Relaxed structures from a DFT study of MoO2(CH3)I adsorbed on Mo(321)

They can include metastable forms and reference structures, such as a clean host or a free molecule. Learned potentials proposed many of the starting structures, and made any amorphous part.

A slab (CH3IMo67O2), relaxed in rev-vdW-DF2 with the first 30 atoms held:
74
Lattice="9.9571 0 0 -1.9914 11.1768 0 0 0 25" pbc="T T F"
Mo 0 0 6
Mo 7.966 1.863 6
Mo 5.974 3.726 6
Mo 3.983 5.588 6
Mo 1.991 7.451 6
Mo 0 9.314 6
Mo 2.987 0.532 6.841
Mo 0.996 2.395 6.841
Mo 8.961 4.258 6.841
Mo 6.97 6.121 6.841
Mo 4.978 7.983 6.841
Mo 2.987 9.846 6.841
Mo 5.974 1.065 7.683
Mo 3.983 2.927 7.683
Mo 1.991 4.79 7.683
Mo 0 6.653 7.683
Mo 7.966 8.516 7.683
Mo 5.974 10.379 7.683
Mo 8.961 1.597 8.525
Mo 6.97 3.46 8.525
Mo 4.978 5.322 8.525
Mo 2.987 7.185 8.525
Mo 0.996 9.048 8.525
Mo -0.996 10.911 8.525
Mo 3.983 0.266 9.366
Mo 1.991 2.129 9.366
Mo 0 3.992 9.366
Mo 7.966 5.854 9.366
Mo 5.974 7.717 9.366
Mo 3.983 9.58 9.366
Mo 6.989 0.789 10.222
Mo 5 2.644 10.21
Mo 2.998 4.519 10.223
Mo 1.004 6.386 10.183
Mo -0.984 8.255 10.221
Mo 6.99 10.117 10.226
Mo 6.018 5.028 11.035
Mo 0.045 1.312 11.075
Mo 8.011 3.166 11.07
Mo 4.008 6.912 11.078
Mo 2.025 8.75 11.071
Mo 0.043 10.63 11.075
Mo 3.017 1.841 11.911
Mo 0.997 3.726 11.894
Mo -0.987 5.59 11.859
Mo 7.005 7.457 11.892
Mo 5 9.284 11.927
Mo 3.015 11.141 11.925
Mo 1.976 6.118 12.743
Mo -0.013 7.973 12.72
Mo 7.994 0.512 12.787
Mo 6.002 2.382 12.759
Mo 3.995 4.229 12.753
Mo 7.969 9.883 12.8
Mo 0.995 1.11 13.507
Mo 8.986 2.96 13.477
Mo 6.995 4.807 13.466
Mo 5.009 6.545 13.485
Mo 0.973 10.405 13.475
Mo 2.866 8.485 13.71
Mo 7.96 7.164 14.193
Mo 5.829 8.999 14.245
Mo 3.966 10.972 14.235
Mo 4.013 1.609 14.284
Mo 2.029 3.492 14.343
Mo -0.02 5.383 14.349
Mo 2.825 6.084 15.133
O 4.303 7.606 15.082
H 1.968 8.935 15.609
O 1.289 4.854 15.732
C 1.779 7.845 15.883
H 0.694 7.765 16.031
I 4.146 3.547 16.344
H 2.321 7.755 16.852

A slab (CH3IMo67O2), relaxed in rev-vdW-DF2 with the first 30 atoms held:
74
Lattice="9.9571 0 0 -1.9914 11.1768 0 0 0 25" pbc="T T F"
Mo 0 0 6
Mo 7.966 1.863 6
Mo 5.974 3.726 6
Mo 3.983 5.588 6
Mo 1.991 7.451 6
Mo 0 9.314 6
Mo 2.987 0.532 6.841
Mo 0.996 2.395 6.841
Mo 8.961 4.258 6.841
Mo 6.97 6.121 6.841
Mo 4.978 7.983 6.841
Mo 2.987 9.846 6.841
Mo 5.974 1.065 7.683
Mo 3.983 2.927 7.683
Mo 1.991 4.79 7.683
Mo 0 6.653 7.683
Mo 7.966 8.516 7.683
Mo 5.974 10.379 7.683
Mo 8.961 1.597 8.525
Mo 6.97 3.46 8.525
Mo 4.978 5.322 8.525
Mo 2.987 7.185 8.525
Mo 0.996 9.048 8.525
Mo -0.996 10.911 8.525
Mo 3.983 0.266 9.366
Mo 1.991 2.129 9.366
Mo 0 3.992 9.366
Mo 7.966 5.854 9.366
Mo 5.974 7.717 9.366
Mo 3.983 9.58 9.366
Mo 6.98 0.798 10.175
Mo 4.994 2.667 10.222
Mo 3.005 4.524 10.214
Mo 1.013 6.383 10.21
Mo -0.98 8.243 10.213
Mo 6.996 10.109 10.214
Mo 0.031 1.329 11.08
Mo 8.009 3.166 11.061
Mo 6.031 5.036 11.074
Mo 4.027 6.889 11.067
Mo 2.033 8.764 11.052
Mo 0.033 10.63 11.074
Mo 4.985 0.007 11.853
Mo 3.055 1.872 11.893
Mo 1.026 3.708 11.919
Mo -0.957 5.53 11.936
Mo 7.01 7.438 11.929
Mo 5.002 9.292 11.886
Mo 7.962 0.515 12.688
Mo 6.023 2.402 12.729
Mo 0.053 7.944 12.74
Mo 3.998 4.249 12.784
Mo 2.025 6.103 12.758
Mo 8.05 9.821 12.819
Mo 1.08 1.085 13.511
Mo 6.979 4.814 13.507
Mo 4.953 6.654 13.489
Mo 2.952 8.543 13.475
Mo 1.054 10.359 13.465
Mo 8.882 2.901 13.799
Mo 4.045 1.549 14.219
Mo 7.984 7.285 14.243
Mo 1.965 3.531 14.264
Mo 0 5.329 14.251
Mo 5.77 9.022 14.297
Mo 4.042 10.943 14.304
O 7.708 9.337 14.927
Mo 8.953 0.209 14.968
O 8.59 2.015 15.498
I 2.106 1.543 16.311
C 5.05 10.091 16.257
H 4.057 10.526 16.543
H 5.053 9.093 16.735
H 5.806 10.689 16.834

A slab (CH3IMo67O2), relaxed in rev-vdW-DF2 with the first 30 atoms held:
74
Lattice="9.9571 0 0 -1.9914 11.1768 0 0 0 25" pbc="T T F"
Mo 0 0 6
Mo 7.966 1.863 6
Mo 5.974 3.726 6
Mo 3.983 5.588 6
Mo 1.991 7.451 6
Mo 0 9.314 6
Mo 2.987 0.532 6.841
Mo 0.996 2.395 6.841
Mo 8.961 4.258 6.841
Mo 6.97 6.121 6.841
Mo 4.978 7.983 6.841
Mo 2.987 9.846 6.841
Mo 5.974 1.065 7.683
Mo 3.983 2.927 7.683
Mo 1.991 4.79 7.683
Mo 0 6.653 7.683
Mo 7.966 8.516 7.683
Mo 5.974 10.379 7.683
Mo 8.961 1.597 8.525
Mo 6.97 3.46 8.525
Mo 4.978 5.322 8.525
Mo 2.987 7.185 8.525
Mo 0.996 9.048 8.525
Mo -0.996 10.911 8.525
Mo 3.983 0.266 9.366
Mo 1.991 2.129 9.366
Mo 0 3.992 9.366
Mo 7.966 5.854 9.366
Mo 5.974 7.717 9.366
Mo 3.983 9.58 9.366
Mo 6.978 0.794 10.187
Mo 4.991 2.664 10.22
Mo 3.006 4.523 10.225
Mo 1.013 6.382 10.226
Mo -0.969 8.232 10.204
Mo 6.983 10.109 10.217
Mo 0.051 10.619 11.041
Mo 0.031 1.333 11.074
Mo 8 3.165 11.073
Mo 6.012 5.038 11.074
Mo 4.027 6.897 11.073
Mo 2.039 8.764 11.079
Mo 3.032 1.855 11.9
Mo 1.022 3.689 11.933
Mo -0.967 5.548 11.927
Mo 7.008 7.425 11.896
Mo 4.987 9.304 11.91
Mo 3.008 11.175 11.869
Mo 7.947 0.541 12.736
Mo 5.96 2.386 12.728
Mo 0.044 7.962 12.747
Mo 7.979 9.822 12.7
Mo 3.991 4.289 12.801
Mo 2.028 6.093 12.795
Mo 1.02 0.991 13.482
Mo 6.94 4.826 13.48
Mo 4.975 6.682 13.523
Mo 3.024 8.539 13.477
Mo 0.994 10.377 13.518
Mo 8.83 2.908 13.709
Mo 4.005 1.576 14.199
Mo 1.866 3.427 14.249
Mo -0.031 5.387 14.226
Mo 7.975 7.243 14.278
Mo 6.016 9.048 14.289
Mo 4.008 10.968 14.364
Mo 8.849 0.508 15.121
O 0.333 2.072 15.089
H 7.857 3.286 15.578
O 5.383 10.38 15.72
I -1.023 9.673 15.753
C 7.743 2.2 15.914
H 6.662 2.075 16.073
H 8.286 2.194 16.886

A slab (CH3IMo67O2), relaxed in rev-vdW-DF2 with the first 30 atoms held:
74
Lattice="9.9571 0 0 -1.9914 11.1768 0 0 0 25" pbc="T T F"
Mo 0 0 6
Mo 7.966 1.863 6
Mo 5.974 3.726 6
Mo 3.983 5.588 6
Mo 1.991 7.451 6
Mo 0 9.314 6
Mo 2.987 0.532 6.841
Mo 0.996 2.395 6.841
Mo 8.961 4.258 6.841
Mo 6.97 6.121 6.841
Mo 4.978 7.983 6.841
Mo 2.987 9.846 6.841
Mo 5.974 1.065 7.683
Mo 3.983 2.927 7.683
Mo 1.991 4.79 7.683
Mo 0 6.653 7.683
Mo 7.966 8.516 7.683
Mo 5.974 10.379 7.683
Mo 8.961 1.597 8.525
Mo 6.97 3.46 8.525
Mo 4.978 5.322 8.525
Mo 2.987 7.185 8.525
Mo 0.996 9.048 8.525
Mo -0.996 10.911 8.525
Mo 3.983 0.266 9.366
Mo 1.991 2.129 9.366
Mo 0 3.992 9.366
Mo 7.966 5.854 9.366
Mo 5.974 7.717 9.366
Mo 3.983 9.58 9.366
Mo 6.994 0.801 10.223
Mo 4.996 2.653 10.217
Mo 3.006 4.523 10.216
Mo 1.013 6.375 10.219
Mo -0.99 8.243 10.181
Mo 6.977 10.11 10.215
Mo 0.038 1.311 11.074
Mo 8.007 3.175 11.07
Mo 6.019 5.032 11.072
Mo 4.027 6.907 11.055
Mo 2.034 8.768 11.076
Mo 0.03 10.631 11.05
Mo 3.017 1.857 11.919
Mo 1.026 3.685 11.91
Mo -0.983 5.571 11.915
Mo 6.99 7.449 11.871
Mo 5.011 9.322 11.901
Mo 3.013 11.156 11.92
Mo 0.008 7.974 12.694
Mo 7.975 9.817 12.718
Mo 7.957 0.561 12.776
Mo 5.99 2.385 12.787
Mo 4.015 4.268 12.761
Mo 2.019 6.102 12.798
Mo 0.976 1.091 13.542
Mo 8.921 2.948 13.509
Mo 6.984 4.805 13.486
Mo 5.016 6.695 13.477
Mo 3.003 8.435 13.536
Mo 0.971 10.426 13.562
Mo 3.965 1.712 14.237
Mo 5.985 9.014 14.239
Mo 3.857 10.894 14.238
Mo 1.946 3.46 14.255
Mo 0.052 5.325 14.297
Mo 7.97 7.203 14.348
Mo 0.773 8.039 15.121
O 2.194 9.578 15.079
I -1.383 10.17 15.63
O -0.599 6.641 15.718
H 3.329 7.239 16.145
H 2.212 5.847 16.265
C 2.274 6.947 16.256
H 1.896 7.332 17.232

A slab (CH3IMo67O2), relaxed in rev-vdW-DF2 with the first 30 atoms held:
74
Lattice="9.9571 0 0 -1.9914 11.1768 0 0 0 25" pbc="T T F"
Mo 0 0 6
Mo 7.966 1.863 6
Mo 5.974 3.726 6
Mo 3.983 5.588 6
Mo 1.991 7.451 6
Mo 0 9.314 6
Mo 2.987 0.532 6.841
Mo 0.996 2.395 6.841
Mo 8.961 4.258 6.841
Mo 6.97 6.121 6.841
Mo 4.978 7.983 6.841
Mo 2.987 9.846 6.841
Mo 5.974 1.065 7.683
Mo 3.983 2.927 7.683
Mo 1.991 4.79 7.683
Mo 0 6.653 7.683
Mo 7.966 8.516 7.683
Mo 5.974 10.379 7.683
Mo 8.961 1.597 8.525
Mo 6.97 3.46 8.525
Mo 4.978 5.322 8.525
Mo 2.987 7.185 8.525
Mo 0.996 9.048 8.525
Mo -0.996 10.911 8.525
Mo 3.983 0.266 9.366
Mo 1.991 2.129 9.366
Mo 0 3.992 9.366
Mo 7.966 5.854 9.366
Mo 5.974 7.717 9.366
Mo 3.983 9.58 9.366
Mo 6.988 0.797 10.21
Mo 5 2.66 10.22
Mo 2.994 4.521 10.176
Mo 1.015 6.396 10.225
Mo -0.976 8.248 10.213
Mo 6.988 10.111 10.211
Mo 0.045 1.315 11.054
Mo 8 3.175 11.067
Mo 6.004 5.037 11.051
Mo 4.024 6.879 11.079
Mo 2.046 8.758 11.079
Mo 0.046 10.617 11.071
Mo 3 1.857 11.886
Mo 1.005 3.742 11.862
Mo -0.955 5.594 11.9
Mo 6.992 7.437 11.914
Mo 5.009 9.275 11.924
Mo 3.025 11.174 11.927
Mo 8.021 0.498 12.746
Mo 3.969 4.237 12.738
Mo 2.01 6.105 12.743
Mo 6.07 2.376 12.816
Mo 0.007 7.976 12.779
Mo 7.992 9.818 12.752
Mo 0.971 1.095 13.473
Mo 9.023 2.913 13.457
Mo 7.015 4.829 13.533
Mo 2.984 8.552 13.492
Mo 0.976 10.385 13.49
Mo 4.957 6.614 13.628
Mo 0.024 5.273 14.242
Mo 5.952 9.051 14.241
Mo 4.018 10.981 14.25
Mo 3.817 1.598 14.274
Mo 7.933 7.276 14.279
Mo 1.943 3.492 14.39
O 5.743 1.831 14.926
Mo 4.972 3.916 14.996
H 4.388 6.915 15.58
O 3.242 2.967 15.776
C 4.317 5.802 15.876
H 3.259 5.705 16.173
I 8.014 5.246 16.301
H 4.955 5.786 16.785
